Relaxed surfaces of SrAg2Au4 (I4/mmm)

Miller indices refer to the conventional cell with roughly a = 7.3 Å, c = 5.5 Å. A slab's termination, or an adsorbate's site, needn't be the most stable one. Unless it was free, the lattice is the bulk crystal's, which may come from another functional.

A (110) slab (4 Ag, 8 Au and 2 Sr atoms), relaxed in r2SCAN with the first 7 atoms held:
14
Lattice="5.4166 0 0 2.7083 5.1236 0 0 0 23.6479" pbc="T T F"
Au 0 0 6.618
Ag 1.354 2.562 7.107
Ag 4.062 2.562 7.107
Au 2.708 0 7.221
Sr 0 0 9.574
Au 2.708 1.999 9.574
Au 5.417 3.124 9.574
Au 2.708 0 11.61
Ag 1.354 2.562 12.087
Ag 4.062 2.562 12.087
Au 0 0 12.748
Au 5.417 2.051 14.67
Au 2.708 3.073 14.67
Sr 2.708 0 14.755

A (110) slab with H added as an adsorbate (4 Ag, 8 Au, 1 H and 2 Sr atoms), relaxed in r2SCAN with the first 7 atoms held:
15
Lattice="5.4166 0 0 2.7083 5.1236 0 0 0 23.6479" pbc="T T F"
Au 0 0 6.618
Ag 1.354 2.562 7.107
Ag 4.062 2.562 7.107
Au 2.708 0 7.221
Sr 0 0 9.574
Au 2.708 1.999 9.574
Au 5.417 3.124 9.574
Au 2.707 0 11.612
Ag 6.77 2.563 12.04
Ag 4.063 2.56 12.147
Au 2.709 5.122 12.777
Au 5.373 2.031 14.707
Au 2.759 3.092 14.709
Sr 2.711 0.002 14.751
H 6.77 2.568 15.725

A (110) slab with H added as an adsorbate (4 Ag, 8 Au, 1 H and 2 Sr atoms), relaxed in r2SCAN with the first 7 atoms held:
15
Lattice="5.4166 0 0 2.7083 5.1236 0 0 0 23.6479" pbc="T T F"
Au 0 0 6.618
Ag 1.354 2.562 7.107
Ag 4.062 2.562 7.107
Au 2.708 0 7.221
Sr 0 0 9.574
Au 2.708 1.999 9.574
Au 5.417 3.124 9.574
Au 2.708 0.003 11.61
Ag 4.063 2.576 12.093
Ag 6.77 2.576 12.093
Au 5.417 0.085 12.796
Au 2.708 3.138 14.626
Au 5.417 1.967 14.76
Sr 5.417 5.1 14.77
H 5.418 2.627 16.246

A (211) slab (8 Ag, 16 Au and 4 Sr atoms), relaxed in r2SCAN+rVV10:
28
Lattice="5.7548 0 0 1.9761 8.7652 0 0 0 25.3675" pbc="T T F"
Au 1.678 3.756 7.913
Ag 6.248 8.194 8.067
Sr 4.497 4.999 8.439
Au 3.287 8.113 8.361
Au 5.67 1.805 8.689
Ag 2.915 1.505 9.18
Au 1.558 6.075 9.413
Au 5.004 7.555 10.502
Ag 1.665 3.355 10.734
Au 4.533 3.125 10.968
Sr 0.029 0.04 11.277
Au 3.268 5.647 11.551
Ag 6.132 5.358 11.984
Au 2.827 1.171 12.133
Au 6.163 2.705 13.234
Ag 4.835 7.283 13.384
Au 1.944 6.995 13.816
Sr 3.207 3.836 14.091
Au 4.458 0.751 14.4
Ag 1.571 0.521 14.634
Au 5.963 5.086 14.866
Au 3.654 6.566 15.955
Ag 6.075 2.371 16.187
Au 3.32 2.071 16.679
Sr 6.469 7.642 16.929
Au 1.925 4.529 17.007
Ag 4.719 4.447 17.301
Au 1.557 0.12 17.455

A (112) slab (10 Ag, 20 Au and 5 Sr atoms), relaxed in r2SCAN+rVV10:
35
Lattice="5.7548 0 0 0 10.1724 0 0 0 26.777" pbc="T T F"
Au 5.269 0 7.987
Ag 4.22 2.504 8.63
Sr 1.137 5.086 8.633
Ag 4.22 7.669 8.63
Au 1.275 2.003 8.71
Au 1.275 8.17 8.71
Au 2.983 0 9.57
Au 3.974 5.086 9.88
Sr 5.739 0 11.045
Ag 2.888 2.6 10.999
Au 5.715 3.159 11.043
Au 5.715 7.013 11.043
Ag 2.888 7.573 10.999
Au 1.762 5.086 11.931
Au 2.754 0 12.409
Au 4.495 1.98 13.388
Ag 1.618 2.514 13.388
Sr 4.495 5.086 13.388
Ag 1.618 7.658 13.388
Au 4.495 8.193 13.388
Au 0.482 0 14.368
Au 1.474 5.086 14.846
Sr 3.252 0 15.732
Au 3.275 3.159 15.734
Au 3.275 7.013 15.734
Ag 0.347 2.6 15.778
Ag 0.347 7.573 15.778
Au 5.016 5.086 16.897
Au 0.253 0 17.207
Au 1.961 2.003 18.067
Ag 4.77 2.504 18.147
Sr 2.098 5.086 18.144
Ag 4.77 7.669 18.147
Au 1.961 8.17 18.067
Au 3.721 0 18.79

A (110) slab (6 Ag, 12 Au and 3 Sr atoms), relaxed in r2SCAN+rVV10 with the first 7 atoms held:
21
Lattice="5.3847 0 0 2.6923 5.0862 0 0 0 28.672" pbc="T T F"
Sr 0 0 12.786
Au 2.692 1.987 12.786
Au 5.385 3.1 12.786
Au 2.692 0 14.773
Ag 1.346 2.543 15.329
Ag 4.039 2.543 15.329
Au 0 0 15.886
Sr 2.692 0 7.599
Au 5.385 2.017 7.733
Au 2.692 3.069 7.733
Au 0 0 9.657
Ag 1.346 2.543 10.293
Ag 4.039 2.543 10.293
Au 2.692 0 10.726
Sr 2.692 0 17.884
Au 5.385 1.928 17.882
Au 2.692 3.158 17.882
Au 0 0 20.163
Ag 1.346 2.543 20.326
Ag 4.039 2.543 20.326
Au 2.692 0 20.843

A (431) slab (16 Ag, 32 Au and 8 Sr atoms), relaxed in r2SCAN+rVV10:
56
Lattice="5.7548 0 0 2.6925 17.416 0 0 0 25.9759" pbc="T T F"
Au 1.565 2.541 7.925
Ag 3.826 11.323 8.048
Au 5.296 13.801 8.017
Sr 4.392 3.856 8.071
Au 6.598 11.328 8.331
Ag 2.446 13.608 8.535
Au 1.412 5.218 8.612
Au 5.045 6.914 9.158
Au 5.626 0.849 9.277
Sr 2.059 8.361 9.315
Ag 6.843 15.843 9.273
Au 3.959 15.813 9.448
Ag 2.842 0.75 9.804
Au 4.875 9.611 9.906
Au 2.537 11.435 10.546
Ag 1.635 3.008 10.702
Au 3.231 5.469 10.711
Sr 5.288 12.888 10.887
Au 4.502 2.871 10.994
Ag 6.099 5.271 11.345
Au 2.312 14.27 11.336
Au 5.62 16.018 11.823
Ag 4.864 7.559 12.022
Au 6.495 9.992 12.124
Sr 8.433 17.407 12.252
Au 1.977 7.428 12.372
Ag 3.62 9.85 12.636
Au 2.809 1.4 12.703
Au 6.182 3.151 13.273
Ag 2.308 12.118 13.34
Au 3.952 14.539 13.604
Sr 3.25 4.56 13.724
Au 5.188 11.975 13.852
Ag 6.82 14.408 13.954
Au 6.063 5.949 14.153
Au 3.616 7.698 14.64
Ag 5.584 16.697 14.631
Au 4.489 1.681 14.982
Sr 6.395 9.08 15.089
Ag 1.6 1.544 15.274
Au 2.697 16.498 15.265
Au 3.392 10.533 15.43
Au 6.808 12.356 16.07
Ag 6.148 3.802 16.172
Au 1.969 6.154 16.528
Au 3.364 3.702 16.699
Ag 4.84 6.125 16.703
Sr 3.87 13.607 16.661
Au 6.638 15.053 16.818
Ag 3.482 8.36 17.441
Au 4.516 16.749 17.363
Au 5.085 10.639 17.645
Sr 4.599 0.696 17.905
Ag 2.102 10.644 17.928
Au 6.387 8.166 17.959
Au 1.67 2.011 18.051

A (213) slab (14 Ag, 28 Au and 7 Sr atoms), relaxed in r2SCAN+rVV10:
49
Lattice="5.7548 0 0 1.2596 15.443 0 0 0 25.7596" pbc="T T F"
Au 1.269 2.363 7.817
Ag 4.262 2.768 7.836
Sr 1.13 5.419 8.222
Au 5.255 10.545 8.314
Au 2.906 0.232 8.402
Ag 4.24 7.958 8.582
Au 1.289 8.474 8.728
Ag 4.213 13.004 9.251
Au 1.263 12.352 9.363
Au 3.976 5.219 9.458
Sr 6.968 15.434 9.684
Au 3.019 10.299 9.903
Ag 2.909 2.622 10.179
Au 5.728 3.114 10.281
Au 5.714 6.949 10.881
Ag 2.888 7.52 10.9
Au 3.971 15.227 11.194
Sr 5.757 10.044 11.345
Au 1.751 4.911 11.445
Ag 2.907 12.591 11.683
Au 5.75 13.133 11.827
Au 4.503 1.571 12.376
Ag 1.602 2.131 12.486
Au 2.752 9.836 12.724
Sr 4.495 4.659 12.88
Au 1.743 14.924 13.035
Ag 1.633 7.187 13.273
Au 4.488 7.746 13.384
Au 4.5 11.628 13.933
Ag 1.589 12.169 14.077
Au 1.485 4.407 14.315
Sr 4.493 14.717 14.415
Au 6.279 9.533 14.566
Ag 0.348 1.798 14.86
Au 3.277 2.369 14.878
Au 3.262 6.203 15.478
Ag 6.081 6.696 15.58
Au 1.477 14.462 15.856
Sr 3.282 9.327 16.076
Au 5.014 4.099 16.301
Au 3.232 12.409 16.396
Ag 6.037 11.757 16.508
Au 1.946 0.843 17.032
Ag 4.75 1.36 17.177
Au 6.085 9.085 17.358
Au 4.995 14.215 17.445
Sr 2.106 3.899 17.538
Ag 4.729 6.549 17.923
Au 1.967 6.955 17.942

A (312) slab (12 Ag, 24 Au and 6 Sr atoms), relaxed in r2SCAN+rVV10:
42
Lattice="5.7548 0 0 0.7165 13.931 0 0 0 26.2054" pbc="T T F"
Au 1.817 4.282 7.934
Au 5.668 2.394 8.44
Sr 4.578 5.463 8.712
Ag 2.979 1.755 8.772
Ag 0.526 8.682 8.977
Au 3.333 8.537 9.214
Au 3.604 13.021 9.532
Au 1.617 6.321 9.824
Au 1.946 10.888 10.029
Sr 5.713 0.036 10.426
Ag 4.909 10.55 10.404
Ag 1.679 3.395 10.597
Au 4.514 3.145 10.902
Au 5.016 7.577 11.224
Au 2.767 1.005 11.624
Au 3.274 5.492 11.885
Ag 0.39 5.125 12.214
Sr 2.013 8.641 12.191
Ag 3.618 12.042 12.27
Au 0.725 11.696 12.56
Au 0.445 2.239 12.94
Au 4.766 9.604 13.265
Au 4.487 0.147 13.646
Ag 2.31 13.732 13.935
Sr 3.198 3.202 14.014
Ag 4.821 6.717 13.992
Au 1.937 6.351 14.32
Au 2.445 10.838 14.582
Au 5.951 4.266 14.981
Au 0.698 8.697 15.304
Ag 3.533 8.448 15.608
Ag 0.302 1.293 15.802
Sr 5.253 11.807 15.779
Au 3.265 0.954 16.177
Au 3.594 5.522 16.381
Au 2.324 12.753 16.673
Au 1.879 3.306 16.991
Ag 4.686 3.161 17.228
Ag 2.233 10.087 17.433
Sr 0.633 6.38 17.493
Au 5.298 9.449 17.766
Au 3.395 7.561 18.271

A (411) slab (14 Ag, 28 Au and 7 Sr atoms), relaxed in r2SCAN+rVV10:
49
Lattice="8.9852 0 0 1.9613 9.3414 0 0 0 26.9393" pbc="T T F"
Au 5.051 1.018 7.849
Ag 4.147 3.703 8.3
Au 9.027 8.535 8.422
Sr 7.734 2.55 8.456
Au 8.261 5.872 8.72
Ag 2.532 1.675 9.094
Au 1.493 4.286 9.151
Au 3.605 6.188 9.388
Ag 2.802 8.986 9.819
Au 6.051 4.724 9.978
Sr 6.315 7.989 9.975
Au 5.043 2.003 10.437
Ag 10.147 6.994 10.572
Au 7.253 0.386 10.934
Au 0.489 2.239 10.978
Ag 8.572 4.973 11.445
Au 2.763 0.706 11.744
Sr 3.201 4.04 11.8
Au 3.731 7.288 11.951
Ag 6.953 2.998 12.26
Au 5.973 5.731 12.59
Au 8.161 7.613 12.578
Ag 5.324 0.995 13.078
Au 1.422 6.095 13.343
Sr 0 0 13.47
Au 9.524 3.246 13.596
Ag 5.623 8.346 13.862
Au 4.973 3.611 14.349
Au 2.785 1.729 14.361
Ag 3.993 6.343 14.679
Au 7.215 2.054 14.988
Sr 7.746 5.301 15.139
Au 8.184 8.635 15.196
Ag 2.375 4.369 15.495
Au 10.458 7.102 15.961
Au 3.694 8.956 16.006
Ag 0.8 2.347 16.367
Au 5.904 7.338 16.502
Sr 4.631 1.352 16.964
Au 4.896 4.617 16.962
Ag 8.144 0.355 17.121
Au 7.342 3.154 17.551
Au 9.454 5.055 17.788
Ag 8.415 7.667 17.845
Au 2.685 3.469 18.22
Au 1.92 0.806 18.517
Sr 3.213 6.791 18.483
Ag 6.8 5.638 18.64
Au 5.896 8.324 19.091

A (301) slab (10 Ag, 20 Au and 5 Sr atoms), relaxed in r2SCAN+rVV10:
35
Lattice="7.193 0 0 3.5965 8.8416 0 0 0 25.2565" pbc="T T F"
Ag 7.193 7.306 7.985
Sr 7.193 0.098 8.194
Au 1.39 3.134 8.162
Au 5.803 3.134 8.162
Au 4.961 5.817 8.424
Au 9.425 5.817 8.424
Ag 3.596 1.151 8.831
Ag 3.596 3.653 9.882
Au 5.726 7.956 10.257
Au 8.66 7.956 10.257
Sr 7.193 4.932 10.436
Au 1.403 1.859 10.637
Au 5.79 1.859 10.637
Ag 3.596 6.103 11.062
Ag 3.596 8.6 12.092
Au 2.201 3.996 12.434
Au 4.992 3.996 12.434
Sr 3.596 0.997 12.628
Au 5.798 6.839 12.822
Au 8.588 6.839 12.822
Ag 7.193 2.234 13.164
Ag 7.193 4.732 14.195
Au 1.403 0.134 14.62
Au 5.79 0.134 14.62
Sr 3.596 5.903 14.821
Au 2.129 2.879 15
Au 5.064 2.879 15
Ag 7.193 7.181 15.375
Ag 3.596 0.843 16.425
Au 5.829 5.018 16.832
Au 8.557 5.018 16.832
Sr 7.193 1.895 17.062
Au 4.986 7.701 17.094
Au 9.4 7.701 17.094
Ag 3.596 3.529 17.271

A (312) slab (24 Ag, 48 Au and 12 Sr atoms), relaxed in r2SCAN+rVV10:
84
Lattice="11.5097 0 0 0.7165 13.931 0 0 0 25.8252" pbc="T T F"
Sr 11.442 0.194 7.919
Ag 7.489 3.265 7.94
Ag 1.713 3.246 7.961
Au 10.252 3.134 8.182
Au 4.49 3.151 8.233
Au 4.865 7.592 8.603
Au 10.605 7.611 8.59
Au 2.845 0.899 8.775
Au 8.486 0.893 8.851
Au 3.115 5.503 8.972
Au 8.882 5.507 8.958
Sr 1.942 8.683 9.335
Sr 7.684 8.717 9.325
Ag 0.353 5.138 9.374
Ag 6.126 5.112 9.398
Ag 3.697 12.036 9.474
Ag 9.497 12.031 9.507
Au 0.779 11.699 9.805
Au 6.512 11.784 9.838
Au 6.232 2.198 10.171
Au 0.449 2.288 10.265
Au 10.493 9.629 10.482
Au 4.739 9.663 10.454
Au 4.506 0.178 10.844
Au 10.256 0.177 10.898
Sr 3.248 3.272 11.169
Sr 8.983 3.28 11.179
Ag 2.363 13.711 11.159
Ag 8.125 13.675 11.207
Ag 4.888 6.661 11.263
Ag 10.635 6.667 11.262
Au 1.99 6.376 11.458
Au 7.752 6.378 11.455
Au 8.231 10.851 11.841
Au 2.47 10.864 11.865
Au 6.044 4.234 12.236
Au 0.275 4.274 12.277
Au 0.726 8.763 12.493
Au 6.482 8.754 12.464
Ag 3.582 8.402 12.844
Ag 6.122 1.37 12.949
Ag 9.339 8.384 12.876
Sr 10.959 11.828 12.941
Sr 5.219 11.858 12.884
Ag 0.37 1.353 12.982
Au 3.227 0.992 13.332
Au 8.979 1.001 13.361
Au 3.677 5.481 13.548
Au 9.418 5.521 13.589
Au 2.199 12.822 13.96
Au 7.947 12.835 13.985
Au 1.962 3.379 14.367
Au 7.71 3.377 14.37
Ag 4.827 3.088 14.564
Ag 10.573 3.093 14.562
Sr 6.479 6.475 14.646
Ag 8.054 10.011 14.618
Sr 0.704 6.482 14.656
Ag 2.306 9.975 14.667
Au 5.206 9.578 14.927
Au 10.956 9.577 14.981
Au 4.969 0.126 15.343
Au 10.723 0.091 15.371
Au 3.503 7.466 15.561
Au 9.23 7.557 15.655
Au 9.666 11.901 15.987
Au 3.89 11.987 16.02
Ag 6.681 11.654 16.318
Ag 9.336 4.642 16.427
Ag 0.972 11.65 16.351
Sr 7.778 1.037 16.501
Sr 2.011 1.072 16.49
Ag 3.599 4.617 16.451
Au 6.58 4.248 16.867
Au 0.837 4.251 16.853
Au 1.108 8.856 17.05
Au 6.976 8.862 16.974
Au 4.857 2.143 17.235
Au 10.597 2.162 17.222
Au 5.21 6.621 17.643
Au 10.972 6.604 17.592
Ag 2.239 6.509 17.864
Ag 7.973 6.489 17.885
Sr 4.019 9.561 17.906

A (101) slab (16 Ag, 32 Au and 8 Sr atoms), relaxed in r2SCAN+rVV10:
56
Lattice="7.193 0 0 0 8.9852 0 0 0 32.6426" pbc="T T F"
Sr 0 0.156 7.963
Ag 3.596 0.637 8.846
Ag 0 5.157 8.837
Au 2.181 7.211 9.032
Au 5.012 7.211 9.032
Au 1.446 2.762 9.058
Au 5.747 2.762 9.058
Au 2.212 4.984 10.686
Au 4.981 4.984 10.686
Au 1.413 0.513 10.764
Au 5.78 0.513 10.764
Ag 3.596 2.415 10.907
Ag 0 6.91 10.895
Sr 0 3.235 11.989
Sr 3.596 7.703 12.015
Ag 3.596 4.03 13.078
Ag 0 8.498 13.095
Au 2.193 1.483 13.339
Au 5 1.483 13.339
Au 1.403 5.95 13.307
Au 5.79 5.95 13.307
Au 1.402 3.717 15.01
Au 5.791 3.717 15.01
Au 2.197 8.207 15.002
Au 4.996 8.207 15.002
Ag 0 1.155 15.242
Ag 3.596 5.651 15.235
Sr 3.596 1.961 16.332
Sr 0 6.454 16.311
Ag 0 2.764 17.407
Ag 3.596 7.26 17.4
Au 1.4 0.208 17.64
Au 5.793 0.208 17.64
Au 2.195 4.698 17.633
Au 4.998 4.698 17.633
Au 2.193 2.465 19.336
Au 5 2.465 19.336
Au 1.403 6.932 19.304
Au 5.79 6.932 19.304
Ag 3.596 8.902 19.547
Ag 0 4.385 19.564
Sr 0 0.712 20.628
Sr 3.596 5.181 20.654
Ag 3.596 1.505 21.748
Ag 0 6 21.735
Au 2.183 7.902 21.879
Au 5.01 7.902 21.879
Au 1.385 3.431 21.956
Au 5.808 3.431 21.956
Au 1.415 1.205 23.61
Au 5.778 1.205 23.61
Au 2.15 5.653 23.584
Au 5.043 5.653 23.584
Ag 3.596 3.259 23.805
Ag 0 7.778 23.797
Sr 3.596 8.259 24.679

A (321) slab (12 Ag, 24 Au and 6 Sr atoms), relaxed in r2SCAN+rVV10 with the first 16 atoms held:
42
Lattice="5.7548 0 0 -0.5431 12.9392 0 0 0 26.7266" pbc="T T F"
Au 2.472 11.606 11.441
Ag 0.358 5.376 11.544
Sr 0 0 12.011
Ag 4.853 7.564 12.479
Au 2.739 1.333 12.581
Au 0.716 9.97 12.903
Au 1.976 7.345 12.991
Au 0.496 3.043 13.312
Ag 3.594 9.752 13.414
Sr 3.236 4.376 13.882
Ag 2.334 11.94 14.35
Au 0.22 5.709 14.452
Au 4.495 1.407 14.774
Au 5.212 11.721 14.861
Au 3.732 7.419 15.183
Ag 1.618 1.188 15.285
Au 1.631 3.038 7.897
Sr 4.436 4.29 8.24
Au 1.432 5.628 8.87
Ag 3.742 11.716 8.975
Au 5.681 1.244 9.109
Au 0.756 11.703 9.26
Ag 2.914 1.053 9.578
Au 5.018 7.242 9.586
Sr 2.01 8.636 10.026
Ag 1.639 3.161 10.72
Au 4.815 9.84 10.665
Au 3.224 5.63 11.006
Au 4.5 3 11.066
Sr 0.709 8.729 15.775
Ag 0.38 3.393 16.224
Au 3.428 10.131 16.279
Au 3.365 3.22 16.767
Au 1.979 5.684 16.848
Ag 4.858 5.616 17.072
Au 1.125 11.806 17.077
Sr 4.515 0.147 17.696
Au 1.607 1.5 18.042
Ag 3.509 7.757 18.034
Au 0.663 7.51 18.525
Au 5.125 10.002 18.487
Ag 2.151 9.965 18.805

A (111) slab (24 Ag, 48 Au and 12 Sr atoms), relaxed in r2SCAN+rVV10:
84
Lattice="8.9852 0 0 -2.5313 16.7715 0 0 0 26.4925" pbc="T T F"
Sr 3.409 14.688 7.782
Au 3.939 0.283 7.966
Au 4.908 11.981 7.967
Au 2.865 8.124 8.346
Au 6.053 16.52 8.33
Ag 8.019 2.433 8.747
Ag 2.359 10.816 8.694
Ag -0.563 15.091 8.655
Ag 5.121 6.608 8.798
Au 1.705 1.41 9.109
Au 5.149 9.488 9.117
Sr -1.177 11.451 9.427
Sr 4.512 3.186 9.46
Au 6.189 0.552 9.588
Au 2.66 5.683 9.637
Au 0.559 8.871 9.64
Au 6.004 14.011 9.556
Au 7.255 4.993 9.839
Au 1.43 13.32 9.761
Ag 0.762 3.682 10.444
Ag 6.963 7.811 10.412
Ag 3.924 12.074 10.563
Ag 1.14 16.077 10.57
Au 0.42 6.478 11.015
Au 3.781 14.922 11.015
Sr 0.035 0.044 11.403
Au 7.202 2.605 11.426
Sr 3.279 8.394 11.411
Au 1.465 10.986 11.432
Au -0.773 14.175 11.395
Au 5.06 5.809 11.479
Au 2.746 1.875 11.717
Au 5.989 10.286 11.709
Ag 5.283 0.551 12.336
Ag 2.398 4.731 12.33
Ag -0.483 8.943 12.331
Ag 5.668 13.111 12.328
Au 4.923 3.385 12.812
Au -0.788 11.791 12.845
Au 0.515 2.727 13.236
Au 5.949 7.907 13.243
Au 3.732 11.08 13.25
Sr 1.976 13.689 13.213
Sr 7.705 5.298 13.279
Au 0.18 16.26 13.257
Au 1.484 7.196 13.648
Au 4.758 15.602 13.68
Ag 6.929 1.664 14.156
Ag 4.013 5.876 14.165
Ag 1.179 10.044 14.162
Ag -1.702 14.256 14.163
Au 0.481 0.341 14.776
Au 3.692 8.701 14.783
Au 4.621 13.179 15.014
Sr 3.192 2.172 15.09
Au 1.469 4.813 15.098
Au -0.769 8.001 15.06
Sr 6.402 10.594 15.082
Au 2.479 16.382 15.067
Au 5.9 4.065 15.478
Au 0.276 12.509 15.478
Ag 8.541 2.911 15.923
Ag 5.757 6.913 15.929
Ag -0.066 15.305 16.049
Ag 2.718 11.176 16.081
Au -0.734 5.667 16.731
Au 2.426 13.994 16.654
Au 6.023 1.663 16.904
Au 3.677 4.976 16.936
Au 0.136 10.116 16.852
Au -1.965 13.305 16.855
Sr 5.169 15.801 17.032
Sr 1.873 7.536 17.066
Au 1.522 0.805 17.384
Au 4.532 9.499 17.376
Ag 4.56 12.379 17.695
Ag 1.662 16.554 17.745
Ag 1.259 3.896 17.837
Ag 7.322 8.172 17.799
Au 6.816 10.863 18.147
Au 3.628 2.467 18.163
Au 8.273 1.933 18.527
Au 4.773 7.006 18.525
Sr 6.272 4.299 18.71
